Relaxed structures from a DFT study of these cases:
- a 2-atom Ni cluster on a free monolayer of MoS2, with one top S in 16 missing
- a single Ni adatom on a free monolayer of MoS2, with one top S in 16 missing
- a 3-atom Ni cluster on a free monolayer of MoS2, with one top S in 16 missing
- a 4-atom Ni cluster on a free monolayer of MoS2, with one top S in 16 missing
- a 5-atom Ni cluster on a free monolayer of MoS2, with one top S in 16 missing
- a 6-atom Ni cluster on a free monolayer of MoS2, with one top S in 16 missing

They can include metastable forms and reference structures, such as a clean host or a free molecule. Learned potentials proposed many of the starting structures, and made any amorphous part.

A slab (Mo16Ni3S31, net moment 2 μB), relaxed in PBEsol with the first atom held:
50
Lattice="12.6927 0 0 -6.3464 10.9922 0 0 0 21.7" pbc="T T F"
S 1.587 0.916 2.052
S 7.943 6.357 2.03
S -3.142 9.139 2.029
S 6.335 9.14 2.044
S 4.766 0.89 2.101
S 7.936 0.888 2.112
S 11.103 0.858 2.123
S 0.001 3.629 2.102
S 3.173 3.639 2.093
S 6.349 3.633 2.101
S 9.52 3.623 2.107
S -1.57 6.376 2.09
S 1.595 6.39 2.102
S 4.738 6.373 2.053
S 0.013 9.14 2.106
S 3.2 9.152 2.123
Mo 6.366 7.299 3.541
Mo -4.747 10.035 3.539
Mo 0.008 1.789 3.65
Mo 3.168 1.803 3.636
Mo -1.587 4.548 3.646
Mo 1.591 4.552 3.645
Mo 4.76 4.559 3.636
Mo 7.934 4.565 3.639
Mo -3.189 7.311 3.595
Mo 0.005 7.305 3.646
Mo -1.596 10.043 3.638
Mo 6.346 1.806 3.656
Mo 9.51 1.796 3.663
Mo 3.192 7.304 3.65
Mo 4.817 10.017 3.655
Mo 1.589 10.063 3.663
S 1.573 0.815 5.151
S 4.747 0.883 5.189
S 7.926 0.894 5.216
S 11.127 0.891 5.226
S 0.006 3.634 5.19
S 3.178 3.635 5.189
S 6.346 3.652 5.189
S 9.513 3.651 5.196
S -1.608 6.399 5.169
S 1.593 6.382 5.19
S 4.817 6.435 5.152
S 7.899 6.47 5.153
S -3.263 9.121 5.152
S -0.015 9.133 5.195
S 3.181 9.115 5.226
Ni 6.639 8.967 5.407
Ni 4.814 10.015 6.315
Ni 6.302 9.111 7.624

A slab (Mo16Ni3S31, net moment 2 μB), relaxed in rev-vdW-DF2 with the first atom held:
50
Lattice="12.6927 0 0 -6.3464 10.9922 0 0 0 21.7" pbc="T T F"
S 1.587 0.916 2.052
S 7.942 6.367 2.031
S -3.146 9.144 2.03
S 6.337 9.146 2.048
S 4.767 0.897 2.097
S 7.937 0.894 2.107
S 11.104 0.86 2.125
S 0.001 3.635 2.098
S 3.174 3.644 2.089
S 6.35 3.639 2.097
S 9.523 3.629 2.102
S -1.57 6.383 2.088
S 1.596 6.396 2.099
S 4.744 6.383 2.053
S 0.015 9.145 2.101
S 3.204 9.16 2.125
Mo -3.186 7.316 3.616
Mo 6.367 7.308 3.566
Mo -4.747 10.039 3.564
Mo 0.009 1.796 3.666
Mo 3.17 1.809 3.651
Mo 6.347 1.812 3.671
Mo 9.51 1.803 3.679
Mo -1.585 4.554 3.662
Mo 1.592 4.557 3.66
Mo 4.761 4.565 3.651
Mo 7.935 4.57 3.654
Mo 0.006 7.31 3.662
Mo 3.192 7.309 3.667
Mo -1.594 10.05 3.653
Mo 4.821 10.021 3.683
Mo 1.59 10.069 3.679
S 1.574 0.826 5.189
S 4.748 0.889 5.223
S 0.009 3.641 5.227
S 3.179 3.641 5.224
S 6.346 3.658 5.224
S 9.513 3.658 5.231
S -1.605 6.403 5.207
S 1.594 6.386 5.227
S 4.815 6.438 5.191
S 7.904 6.467 5.192
S -3.253 9.128 5.191
S -0.015 9.139 5.231
S 7.926 0.9 5.252
S 11.126 0.906 5.263
S 3.173 9.118 5.264
Ni 6.634 8.976 5.459
Ni 4.806 10.027 6.395
Ni 6.314 9.117 7.715

A slab (Mo16Ni4S31, net moment 2 μB), relaxed in r2SCAN+rVV10 with the first atom held:
51
Lattice="12.6927 0 0 -6.3464 10.9922 0 0 0 21.7" pbc="T T F"
S 1.587 0.916 2.052
S 6.337 9.144 2.029
S 4.763 0.896 2.087
S 7.911 0.896 2.087
S 11.087 0.911 2.055
S -0.01 3.656 2.108
S 3.174 3.661 2.099
S 6.335 3.653 2.099
S 9.502 3.661 2.099
S -1.588 6.386 2.098
S 1.57 6.388 2.098
S 4.735 6.385 2.055
S 7.937 6.385 2.053
S -3.169 9.14 2.054
S -0.009 9.147 2.104
S 3.153 9.142 2.058
Mo -0.009 1.805 3.604
Mo 3.188 1.821 3.638
Mo 9.486 1.821 3.637
Mo -3.192 7.317 3.632
Mo 3.175 7.319 3.632
Mo 6.338 7.318 3.558
Mo -4.787 10.054 3.553
Mo 4.772 10.051 3.56
Mo 6.337 1.816 3.654
Mo -1.604 4.559 3.666
Mo 1.585 4.56 3.664
Mo 4.761 4.574 3.657
Mo 7.911 4.575 3.655
Mo -0.008 7.313 3.657
Mo -1.604 10.066 3.652
Mo 1.585 10.066 3.653
S 1.623 0.854 5.202
S 4.755 0.899 5.208
S 7.919 0.9 5.208
S 11.048 0.857 5.205
S 3.175 3.646 5.208
S 9.495 3.647 5.208
S 6.338 3.654 5.215
S -1.606 6.405 5.203
S 1.587 6.404 5.202
S 4.772 6.469 5.195
S 7.904 6.467 5.196
S -3.26 9.133 5.195
S -0.011 9.149 5.208
S 3.236 9.133 5.197
S -0.008 3.651 5.272
Ni 6.333 7.916 5.98
Ni -5.204 9.896 6.056
Ni 5.178 9.899 6.065
Ni -0.01 1.674 6.185

A slab (Mo16Ni4S31), relaxed in r2SCAN+rVV10 with the first atom held:
51
Lattice="12.6927 0 0 -6.3464 10.9922 0 0 0 21.7" pbc="T T F"
S 1.587 0.916 2.052
S 7.947 6.333 2.029
S -3.139 9.116 2.029
S 6.41 9.075 1.981
S 4.799 0.863 2.09
S -0.009 3.615 2.088
S 3.193 3.606 2.057
S 6.371 3.585 2.09
S 9.527 3.592 2.115
S 4.718 6.34 2.053
S -1.595 6.369 2.08
S 1.584 6.373 2.088
S 0.025 9.118 2.115
S 7.999 0.83 2.196
S 11.122 0.904 2.154
S 3.151 9.081 2.156
Mo 6.349 7.244 3.546
Mo -4.727 10.044 3.546
Mo 4.88 9.96 3.507
Mo 3.186 1.792 3.622
Mo 1.597 4.527 3.61
Mo 4.76 4.517 3.622
Mo 7.939 4.539 3.638
Mo -1.591 4.554 3.65
Mo -3.198 7.295 3.611
Mo -0.021 7.273 3.65
Mo -1.589 10.021 3.638
Mo 0.029 1.818 3.688
Mo 6.37 1.771 3.668
Mo 9.558 1.831 3.748
Mo 3.158 7.238 3.689
Mo 1.566 9.972 3.748
S 1.609 0.834 5.202
S 4.761 0.869 5.19
S 3.18 3.612 5.179
S 6.347 3.614 5.191
S 0.042 3.682 5.194
S 9.509 3.697 5.232
S 1.55 6.295 5.194
S -1.623 6.386 5.194
S 4.801 6.362 5.203
S 7.898 6.408 5.189
S -3.228 9.121 5.189
S -0.075 9.081 5.233
S 7.952 0.857 5.302
Ni 4.908 8.56 5.504
Ni 7.314 8.554 5.519
Ni 6.107 10.635 5.505
Ni 3.539 10.733 5.528
S 11.203 1.342 5.624
S 2.811 8.792 5.625

A slab (Mo16Ni4S31, net moment 2 μB), relaxed in r2SCAN+rVV10 with the first atom held:
51
Lattice="12.6927 0 0 -6.3464 10.9922 0 0 0 21.7" pbc="T T F"
S 1.587 0.916 2.052
S 11.088 0.928 2.043
S 3.138 9.143 2.043
S 6.339 9.147 1.993
S 4.759 0.903 2.113
S 7.919 0.905 2.112
S 3.175 3.645 2.106
S 6.341 3.643 2.112
S 9.501 3.645 2.107
S -0.008 3.661 2.085
S -1.586 6.394 2.087
S 1.569 6.393 2.085
S 4.743 6.384 2.051
S 7.935 6.379 2.053
S -3.162 9.148 2.053
S -0.009 9.158 2.108
Mo 6.343 7.344 3.542
Mo -4.791 10.044 3.544
Mo 4.766 10.055 3.522
Mo -0.011 1.807 3.62
Mo -1.597 4.565 3.649
Mo 1.581 4.565 3.649
Mo -3.192 7.32 3.624
Mo -0.009 7.317 3.65
Mo 3.174 7.322 3.619
Mo 3.168 1.804 3.656
Mo 6.339 1.817 3.678
Mo 9.512 1.807 3.657
Mo 4.765 4.571 3.655
Mo 7.915 4.57 3.66
Mo -1.604 10.069 3.66
Mo 1.589 10.068 3.657
S 1.527 0.839 5.18
S 11.152 0.831 5.177
S 4.742 0.897 5.227
S 7.937 0.895 5.225
S -0.008 3.638 5.19
S 3.168 3.649 5.205
S 9.513 3.648 5.209
S 6.337 3.662 5.226
S -1.604 6.404 5.191
S 1.589 6.405 5.19
S 4.781 6.474 5.179
S 7.895 6.474 5.182
S -3.263 9.133 5.183
S -0.006 9.147 5.209
S 3.255 9.135 5.177
Ni 6.332 7.798 6.08
Ni -5.188 9.825 6.081
Ni 5.184 9.811 6.068
Ni 6.357 9.14 7.95

A slab (Mo16Ni4S31), relaxed in PBEsol with the first atom held:
51
Lattice="12.6927 0 0 -6.3464 10.9922 0 0 0 21.7" pbc="T T F"
S 1.587 0.916 2.052
S 7.945 6.328 2.036
S -3.141 9.112 2.035
S 6.408 9.071 1.994
S 4.796 0.857 2.093
S 11.12 0.908 2.14
S -0.011 3.611 2.089
S 3.19 3.602 2.058
S 6.37 3.583 2.093
S 9.525 3.591 2.115
S 4.716 6.332 2.052
S -1.603 6.369 2.085
S 1.581 6.369 2.089
S 0.02 9.113 2.115
S 3.141 9.073 2.14
S 7.999 0.825 2.19
Mo 6.342 7.231 3.545
Mo -4.724 10.049 3.545
Mo 4.857 9.968 3.489
Mo 3.184 1.79 3.616
Mo 1.595 4.522 3.603
Mo 4.756 4.512 3.617
Mo 7.939 4.534 3.635
Mo -1.592 4.551 3.643
Mo -3.204 7.293 3.612
Mo -0.023 7.268 3.644
Mo -1.59 10.014 3.635
Mo 0.028 1.812 3.676
Mo 6.37 1.765 3.659
Mo 9.559 1.826 3.734
Mo 3.159 7.234 3.677
Mo 1.566 9.965 3.734
S 1.609 0.832 5.187
S 4.761 0.865 5.175
S 3.176 3.609 5.165
S 6.345 3.609 5.175
S 0.038 3.675 5.18
S 9.513 3.688 5.218
S 1.551 6.294 5.18
S -1.625 6.381 5.182
S 4.798 6.354 5.187
S 7.894 6.398 5.182
S -3.227 9.121 5.181
S -0.07 9.074 5.218
S 7.951 0.852 5.278
Ni 7.332 8.538 5.501
Ni 4.906 8.555 5.476
Ni 6.105 10.631 5.477
Ni 3.53 10.733 5.507
S 11.202 1.345 5.585
S 2.803 8.783 5.585

A slab (Mo16Ni4S31), relaxed in rev-vdW-DF2 with the first atom held:
51
Lattice="12.6927 0 0 -6.3464 10.9922 0 0 0 21.7" pbc="T T F"
S 1.587 0.916 2.052
S 3.196 3.613 2.042
S 7.95 6.345 2.028
S -3.139 9.123 2.028
S 6.409 9.087 1.995
S 4.802 0.867 2.075
S 11.126 0.907 2.15
S -0.005 3.616 2.084
S 6.378 3.595 2.075
S 9.535 3.596 2.109
S -1.591 6.377 2.075
S 1.594 6.383 2.084
S 4.729 6.354 2.05
S 0.034 9.124 2.108
S 3.159 9.091 2.15
S 8.009 0.834 2.186
Mo 4.872 9.974 3.531
Mo 3.192 1.801 3.621
Mo 1.605 4.532 3.611
Mo 4.764 4.522 3.62
Mo 7.945 4.545 3.639
Mo -3.193 7.302 3.621
Mo 6.354 7.252 3.566
Mo -1.583 10.027 3.639
Mo -4.722 10.051 3.566
Mo 0.033 1.819 3.698
Mo 6.374 1.778 3.661
Mo -1.584 4.56 3.655
Mo 3.169 7.249 3.697
Mo -0.014 7.279 3.655
Mo 9.564 1.834 3.754
Mo 1.575 9.979 3.754
S 1.63 0.85 5.222
S 4.768 0.878 5.198
S 3.187 3.619 5.19
S 6.351 3.619 5.198
S 0.05 3.69 5.21
S 9.514 3.704 5.248
S 1.557 6.299 5.21
S -1.616 6.391 5.213
S 4.807 6.351 5.221
S 7.909 6.402 5.211
S -3.209 9.129 5.211
S -0.07 9.088 5.248
S 7.939 0.874 5.313
Ni 4.912 8.56 5.547
Ni 6.117 10.646 5.548
S 11.205 1.37 5.648
Ni 7.334 8.552 5.572
S 2.796 8.789 5.647
Ni 3.531 10.747 5.568

A slab (Mo16Ni4S31, net moment 2 μB), relaxed in PBEsol with the first atom held:
51
Lattice="12.6927 0 0 -6.3464 10.9922 0 0 0 21.7" pbc="T T F"
S 1.587 0.916 2.052
S 6.333 9.139 1.982
S 4.752 0.899 2.122
S 7.912 0.899 2.122
S 11.077 0.915 2.053
S 3.173 3.635 2.115
S 6.332 3.635 2.122
S 9.492 3.635 2.116
S -0.014 3.652 2.091
S -1.593 6.386 2.091
S 1.564 6.386 2.091
S 4.735 6.368 2.052
S 7.93 6.368 2.052
S -3.162 9.141 2.052
S 3.134 9.142 2.053
S -0.014 9.155 2.115
Mo 6.332 7.336 3.523
Mo -4.799 10.041 3.523
Mo 4.772 10.04 3.524
Mo -0.014 1.795 3.616
Mo -1.604 4.557 3.645
Mo 1.576 4.557 3.645
Mo -3.201 7.315 3.616
Mo -0.014 7.311 3.645
Mo 3.173 7.315 3.616
Mo 3.159 1.797 3.66
Mo 6.332 1.811 3.681
Mo 9.505 1.797 3.661
Mo 4.758 4.566 3.66
Mo 7.907 4.565 3.66
Mo -1.613 10.062 3.66
Mo 1.584 10.062 3.661
S 1.514 0.819 5.169
S 11.149 0.818 5.169
S 4.735 0.889 5.221
S 7.929 0.889 5.221
S -0.014 3.629 5.177
S 3.158 3.643 5.199
S 9.506 3.644 5.2
S 6.332 3.655 5.221
S -1.613 6.398 5.177
S 1.585 6.398 5.177
S 4.782 6.479 5.169
S 7.88 6.479 5.168
S -3.283 9.128 5.168
S -0.014 9.138 5.2
S 3.254 9.128 5.169
Ni -5.19 9.818 6.049
Ni 6.329 7.786 6.05
Ni 5.16 9.815 6.055
Ni 6.339 9.136 7.883

A slab (Mo16Ni4S31, net moment 2 μB), relaxed in rev-vdW-DF2 with the first atom held:
51
Lattice="12.6927 0 0 -6.3464 10.9922 0 0 0 21.7" pbc="T T F"
S 1.587 0.916 2.052
S 6.339 9.149 1.99
S 4.756 0.908 2.109
S 7.918 0.909 2.111
S 11.084 0.917 2.055
S 3.175 3.647 2.103
S 6.337 3.647 2.11
S 9.499 3.647 2.105
S -0.011 3.661 2.082
S -1.591 6.399 2.084
S 1.569 6.399 2.082
S 4.746 6.388 2.052
S 7.928 6.386 2.054
S -3.167 9.154 2.054
S -0.009 9.163 2.105
S 3.147 9.155 2.055
Mo -0.012 1.807 3.63
Mo -3.197 7.325 3.633
Mo 3.175 7.327 3.63
Mo 6.336 7.353 3.556
Mo -4.8 10.049 3.556
Mo 4.783 10.046 3.556
Mo 3.165 1.808 3.667
Mo 6.336 1.822 3.688
Mo 9.508 1.809 3.671
Mo -1.6 4.568 3.657
Mo 1.58 4.568 3.656
Mo 4.763 4.575 3.668
Mo 7.911 4.574 3.669
Mo -0.01 7.322 3.657
Mo -1.606 10.074 3.67
Mo 1.587 10.074 3.671
S 11.148 0.844 5.207
S 1.526 0.851 5.208
S 4.74 0.901 5.248
S 7.931 0.901 5.25
S -0.01 3.643 5.21
S 3.163 3.653 5.228
S 6.336 3.664 5.248
S 9.51 3.655 5.231
S -1.606 6.407 5.21
S 1.586 6.407 5.21
S 4.772 6.474 5.208
S 7.894 6.475 5.206
S -3.261 9.137 5.206
S -0.01 9.149 5.231
S 3.242 9.136 5.207
Ni 6.325 7.787 6.118
Ni -5.182 9.84 6.117
Ni 5.159 9.829 6.136
Ni 6.363 9.136 7.984

A slab (Mo16Ni5S31, net moment 2 μB), relaxed in r2SCAN+rVV10 with the first atom held:
52
Lattice="12.6927 0 0 -6.3464 10.9922 0 0 0 21.7" pbc="T T F"
S 1.587 0.916 2.052
S 4.747 0.893 2.014
S 7.941 0.895 1.977
S 11.112 0.914 1.992
S 0.004 3.631 2.029
S 3.172 3.643 2.016
S 6.352 3.658 1.988
S 9.524 3.652 1.994
S -1.595 6.393 2.021
S 1.593 6.382 2.016
S 4.75 6.392 1.975
S 7.955 6.391 1.994
S -3.154 9.119 2.024
S 0.003 9.127 1.988
S 3.164 9.119 1.967
S 6.387 9.165 2.126
Mo 6.361 1.821 3.535
Mo 9.521 1.822 3.543
Mo 6.345 7.242 3.541
Mo 1.589 10.045 3.535
Mo 4.684 10.081 3.536
Mo -0.027 1.823 3.601
Mo 3.185 1.836 3.565
Mo -1.584 4.559 3.57
Mo 1.585 4.559 3.582
Mo 4.767 4.567 3.551
Mo 7.947 4.562 3.554
Mo -3.169 7.291 3.594
Mo 0.007 7.304 3.565
Mo 3.18 7.307 3.563
Mo -1.563 10.033 3.56
Mo -4.65 10.087 3.597
S 7.93 0.9 5.081
S 6.356 3.634 5.092
S 9.517 3.641 5.111
S -0.012 3.662 5.144
S -1.572 6.377 5.132
S 1.59 6.399 5.126
S 0.03 9.134 5.106
S 4.843 0.88 5.151
S 11.046 0.896 5.173
S 3.199 3.706 5.17
S 4.765 6.385 5.152
S 7.92 6.365 5.177
S 3.141 9.143 5.157
S 1.551 1.013 5.293
S -3.019 9.097 5.255
Ni 5.196 8.485 5.541
Ni 7.542 8.48 5.523
Ni 6.35 10.508 5.492
Ni 3.251 1.81 6.168
Ni -4.036 10.468 6.42

A slab (Mo16Ni5S31, net moment 2 μB), relaxed in r2SCAN+rVV10 with the first atom held:
52
Lattice="12.6927 0 0 -6.3464 10.9922 0 0 0 21.7" pbc="T T F"
S 1.587 0.916 2.052
S 4.753 0.921 2.044
S 7.943 0.919 2.041
S 11.108 0.925 2.048
S 6.346 3.68 2.044
S 3.174 9.167 2.048
S 0.007 3.654 2.073
S 3.181 3.669 2.057
S 9.529 3.672 2.051
S -1.592 6.424 2.092
S 1.606 6.424 2.073
S 4.768 6.425 2.052
S 7.949 6.422 2.054
S -3.166 9.154 2.054
S 0.005 9.161 2.051
S 6.346 9.169 2.124
Mo 0.002 1.82 3.624
Mo 3.174 1.845 3.614
Mo 6.349 1.839 3.587
Mo 9.522 1.85 3.608
Mo -1.586 4.567 3.624
Mo 1.597 4.582 3.621
Mo 4.756 4.586 3.614
Mo 7.953 4.579 3.606
Mo -3.187 7.344 3.616
Mo 0.019 7.347 3.625
Mo 3.192 7.346 3.623
Mo 6.363 7.314 3.598
Mo -4.731 10.082 3.598
Mo -1.568 10.072 3.606
Mo 1.58 10.078 3.608
Mo 4.73 10.102 3.608
S 4.778 0.928 5.146
S 7.921 0.931 5.146
S 6.353 3.655 5.146
S 1.595 0.905 5.202
S 11.086 0.93 5.202
S 0.012 3.653 5.178
S 3.178 3.67 5.174
S 9.52 3.671 5.175
S -1.526 6.386 5.227
S 1.61 6.419 5.178
S 4.78 6.424 5.202
S 0.002 9.17 5.175
S 3.158 9.183 5.201
S 7.88 6.374 5.265
S -3.16 9.238 5.265
Ni 5.151 8.5 5.772
Ni 7.482 8.513 5.797
Ni 6.328 10.54 5.771
Ni -3.15 7.323 6.174
Ni 6.314 9.189 7.633

A slab (Mo16Ni5S31), relaxed in r2SCAN+rVV10 with the first atom held:
52
Lattice="12.6927 0 0 -6.3464 10.9922 0 0 0 21.7" pbc="T T F"
S 1.587 0.916 2.052
S 4.749 0.912 2.037
S 7.942 0.912 2.03
S 11.117 0.939 2.036
S 6.349 3.686 2.042
S 9.528 3.671 2.041
S 3.158 9.141 2.044
S 0.018 3.649 2.078
S 3.173 3.673 2.056
S -1.587 6.417 2.1
S 1.607 6.417 2.097
S 4.761 6.423 2.061
S 7.961 6.412 2.05
S -3.152 9.144 2.052
S 0 9.15 2.062
S 6.351 9.159 2.159
Mo 0.004 1.819 3.636
Mo 3.174 1.845 3.605
Mo 6.349 1.835 3.575
Mo 9.524 1.849 3.595
Mo -1.583 4.545 3.624
Mo 1.597 4.57 3.639
Mo 4.753 4.583 3.611
Mo 7.96 4.577 3.608
Mo -3.191 7.342 3.62
Mo 0.018 7.337 3.613
Mo 6.371 7.271 3.614
Mo -4.699 10.092 3.611
Mo -1.577 10.07 3.613
Mo 1.587 10.072 3.606
Mo 4.69 10.12 3.595
Mo 3.193 7.343 3.652
S 4.781 0.938 5.138
S 7.922 0.935 5.132
S 6.353 3.644 5.138
S 1.62 0.922 5.218
S 11.067 0.939 5.209
S 0.01 3.643 5.187
S 3.189 3.655 5.175
S 9.517 3.652 5.17
S -1.567 6.322 5.248
S 4.784 6.387 5.229
S 0.003 9.217 5.219
S 3.14 9.193 5.223
S 1.643 6.391 5.251
S 7.895 6.355 5.29
S -3.141 9.233 5.279
Ni 5.166 8.497 5.546
Ni 6.334 10.523 5.548
Ni 7.506 8.502 5.686
Ni -3.121 7.321 6.196
Ni -0.017 7.341 6.174

A slab (Mo16Ni5S31), relaxed in r2SCAN+rVV10 with the first atom held:
52
Lattice="12.6927 0 0 -6.3464 10.9922 0 0 0 21.7" pbc="T T F"
S 1.587 0.916 2.052
S 4.752 0.906 2.038
S 7.946 0.907 2.038
S 6.349 3.682 2.043
S 11.111 0.916 2.053
S 0.002 3.642 2.071
S 3.176 3.664 2.053
S 9.523 3.664 2.054
S -1.599 6.411 2.088
S 1.605 6.411 2.087
S 4.757 6.419 2.069
S 7.941 6.419 2.07
S -3.15 9.135 2.052
S 0.003 9.148 2.05
S 3.156 9.135 2.052
S 6.349 9.158 2.159
Mo 0.003 1.815 3.634
Mo 3.176 1.84 3.607
Mo 6.349 1.831 3.577
Mo 9.522 1.84 3.607
Mo -1.589 4.556 3.625
Mo 1.594 4.556 3.623
Mo 4.747 4.573 3.614
Mo 7.951 4.573 3.614
Mo -3.183 7.335 3.622
Mo 0.003 7.343 3.624
Mo 3.189 7.334 3.62
Mo 6.348 7.295 3.63
Mo -4.693 10.091 3.608
Mo -1.564 10.06 3.611
Mo 1.569 10.06 3.611
Mo 4.698 10.091 3.609
S 4.786 0.926 5.138
S 7.912 0.926 5.139
S 6.349 3.635 5.142
S 1.627 0.927 5.216
S 11.072 0.927 5.216
S 0.003 3.638 5.18
S 3.18 3.658 5.174
S 9.517 3.657 5.175
S -1.531 6.368 5.219
S 1.537 6.368 5.218
S 0.003 9.158 5.179
S 4.816 6.358 5.285
S 7.882 6.358 5.286
S -3.13 9.235 5.282
S 3.136 9.235 5.282
Ni 6.349 10.527 5.538
Ni 5.188 8.517 5.688
Ni 7.512 8.517 5.684
Ni -3.142 7.313 6.17
Ni 3.148 7.313 6.17

A slab (Mo16Ni5S31, net moment 2 μB), relaxed in r2SCAN+rVV10 with the first atom held:
52
Lattice="12.6927 0 0 -6.3464 10.9922 0 0 0 21.7" pbc="T T F"
S 1.587 0.916 2.052
S -3.152 9.129 2.049
S 6.338 9.134 1.993
S 4.758 0.903 2.1
S 7.931 0.887 2.114
S 11.098 0.906 2.062
S 3.173 3.639 2.119
S 6.331 3.63 2.104
S 9.518 3.625 2.117
S -0.01 3.651 2.11
S -1.582 6.377 2.119
S 1.569 6.381 2.11
S 4.748 6.376 2.068
S 7.93 6.373 2.066
S 0.01 9.133 2.112
S 3.148 9.126 2.06
Mo -4.788 10.034 3.523
Mo 4.775 10.027 3.546
Mo -0.001 1.791 3.637
Mo -3.186 7.307 3.607
Mo 3.178 7.307 3.642
Mo 6.337 7.352 3.555
Mo -1.579 10.066 3.646
Mo 3.168 1.793 3.662
Mo 6.341 1.805 3.67
Mo 9.517 1.784 3.668
Mo -1.598 4.548 3.681
Mo 7.913 4.534 3.653
Mo 1.582 4.553 3.671
Mo 4.767 4.559 3.668
Mo -0.004 7.308 3.678
Mo 1.597 10.054 3.667
S 1.531 0.804 5.19
S 11.159 0.814 5.193
S 4.753 0.889 5.219
S 7.934 0.883 5.229
S -0.001 3.617 5.214
S 3.171 3.633 5.22
S 6.338 3.634 5.226
S 9.505 3.625 5.219
S 1.596 6.391 5.214
S 7.856 6.387 5.204
S 4.792 6.467 5.201
S -0.002 9.146 5.218
S 3.256 9.12 5.195
S -3.222 9.197 5.192
S -1.594 6.387 5.284
Ni 6.404 7.722 6.137
Ni -5.121 9.758 6.11
Ni 5.239 9.772 6.062
Ni -3.298 7.377 6.192
Ni 6.345 9.126 7.962

A slab (Mo16Ni5S31, net moment 2 μB), relaxed in r2SCAN+rVV10 with the first atom held:
52
Lattice="12.6927 0 0 -6.3464 10.9922 0 0 0 21.7" pbc="T T F"
S 1.587 0.916 2.052
S 4.74 0.889 2.049
S 7.933 0.868 2.046
S 11.122 0.909 2.025
S 6.33 3.632 2.018
S 9.537 3.626 2.014
S -1.583 6.394 2.049
S 4.743 6.384 2.039
S 7.952 6.354 1.961
S 0.011 3.644 2.067
S 3.164 3.623 2.082
S 1.583 6.411 2.109
S -3.182 9.144 2.118
S -0.009 9.136 2.068
S 3.167 9.125 2.051
S 6.36 9.139 2.099
Mo 7.948 4.54 3.548
Mo 6.402 7.231 3.542
Mo -0.009 1.82 3.625
Mo 3.178 1.792 3.649
Mo 6.344 1.811 3.581
Mo 9.527 1.813 3.585
Mo -1.599 4.552 3.592
Mo 1.585 4.564 3.639
Mo 4.766 4.553 3.598
Mo -3.21 7.254 3.568
Mo -0.027 7.32 3.648
Mo 3.193 7.317 3.644
Mo 1.589 10.039 3.618
Mo -4.767 10.112 3.603
Mo -1.569 10.083 3.617
Mo 4.728 10.091 3.581
S 7.933 0.908 5.135
S 6.37 3.638 5.127
S 9.503 3.636 5.136
S 4.801 0.902 5.232
S 11.079 0.909 5.21
S 3.193 3.649 5.175
S -0.025 3.662 5.171
S -1.637 6.381 5.198
S 1.585 6.402 5.193
S 4.813 6.374 5.197
S 7.931 6.383 5.161
S -0.02 9.16 5.225
S 3.205 9.153 5.216
S 1.549 1.047 5.338
Ni 5.314 8.483 5.503
Ni 7.725 8.59 5.598
Ni 6.404 10.53 5.588
Ni -2.113 8.448 5.698
Ni -3.275 10.592 5.679
S -3.557 9.075 7.136

A slab (Mo16Ni5S31), relaxed in PBEsol with the first atom held:
52
Lattice="12.6927 0 0 -6.3464 10.9922 0 0 0 21.7" pbc="T T F"
S 1.587 0.916 2.052
S 4.746 0.911 2.037
S 7.944 0.908 2.03
S 11.118 0.94 2.034
S 6.347 3.685 2.042
S 9.528 3.667 2.038
S 7.963 6.407 2.045
S -3.149 9.14 2.047
S 3.154 9.134 2.042
S 0.021 3.64 2.081
S 3.171 3.671 2.058
S -1.591 6.414 2.1
S 1.613 6.414 2.1
S 4.758 6.418 2.062
S 0 9.148 2.059
S 6.35 9.155 2.16
Mo 0.004 1.811 3.633
Mo 3.173 1.844 3.599
Mo 6.349 1.833 3.566
Mo 9.524 1.848 3.586
Mo -1.583 4.54 3.614
Mo 1.597 4.568 3.634
Mo 4.751 4.58 3.606
Mo 7.961 4.574 3.599
Mo -3.195 7.341 3.611
Mo 0.018 7.334 3.601
Mo 3.197 7.342 3.649
Mo 6.372 7.259 3.605
Mo -4.692 10.092 3.601
Mo -1.576 10.068 3.603
Mo 1.585 10.068 3.597
Mo 4.681 10.121 3.584
S 4.783 0.936 5.121
S 7.921 0.932 5.115
S 6.355 3.64 5.121
S 1.625 0.918 5.204
S 11.061 0.936 5.194
S 0.008 3.64 5.171
S 9.517 3.649 5.153
S 3.188 3.653 5.162
S -1.571 6.319 5.22
S 1.639 6.391 5.231
S 4.787 6.379 5.216
S 0.002 9.213 5.197
S 3.136 9.194 5.207
S 7.894 6.345 5.27
S -3.135 9.234 5.258
Ni 5.161 8.491 5.516
Ni 6.333 10.525 5.517
Ni 7.508 8.499 5.659
Ni -3.124 7.32 6.172
Ni -0.023 7.338 6.151

A slab (Mo16Ni5S31), relaxed in rev-vdW-DF2 with the first atom held:
52
Lattice="12.6927 0 0 -6.3464 10.9922 0 0 0 21.7" pbc="T T F"
S 1.587 0.916 2.052
S 4.747 0.915 2.025
S 7.948 0.915 2.018
S 11.118 0.941 2.035
S 3.172 3.681 2.047
S 6.35 3.697 2.03
S 9.531 3.679 2.033
S 3.162 9.149 2.043
S 0.02 3.654 2.075
S -1.587 6.426 2.107
S 1.609 6.425 2.099
S 4.766 6.433 2.061
S 7.963 6.425 2.054
S -3.156 9.147 2.058
S 0.002 9.153 2.059
S 6.353 9.165 2.166
Mo 0.006 1.821 3.646
Mo 6.351 1.842 3.57
Mo 3.176 1.853 3.607
Mo 9.524 1.858 3.598
Mo -1.581 4.549 3.633
Mo 1.6 4.576 3.647
Mo 4.754 4.588 3.614
Mo 7.962 4.582 3.613
Mo -3.192 7.349 3.644
Mo 0.022 7.345 3.63
Mo 6.372 7.277 3.632
Mo -4.699 10.098 3.63
Mo -1.575 10.078 3.619
Mo 1.586 10.08 3.611
Mo 4.69 10.127 3.611
Mo 3.199 7.352 3.663
S 7.918 0.947 5.145
S 1.632 0.941 5.24
S 4.787 0.951 5.151
S 11.057 0.957 5.231
S 0.012 3.646 5.207
S 6.354 3.644 5.151
S 3.192 3.66 5.193
S 9.516 3.657 5.187
S 0.004 9.232 5.236
S 3.125 9.204 5.245
S -1.561 6.32 5.263
S 7.892 6.343 5.313
S 1.655 6.393 5.27
S 4.782 6.377 5.253
S -3.127 9.249 5.304
Ni 5.156 8.498 5.588
Ni 6.333 10.542 5.589
Ni 7.508 8.508 5.73
Ni -3.116 7.322 6.244
Ni -0.009 7.349 6.219
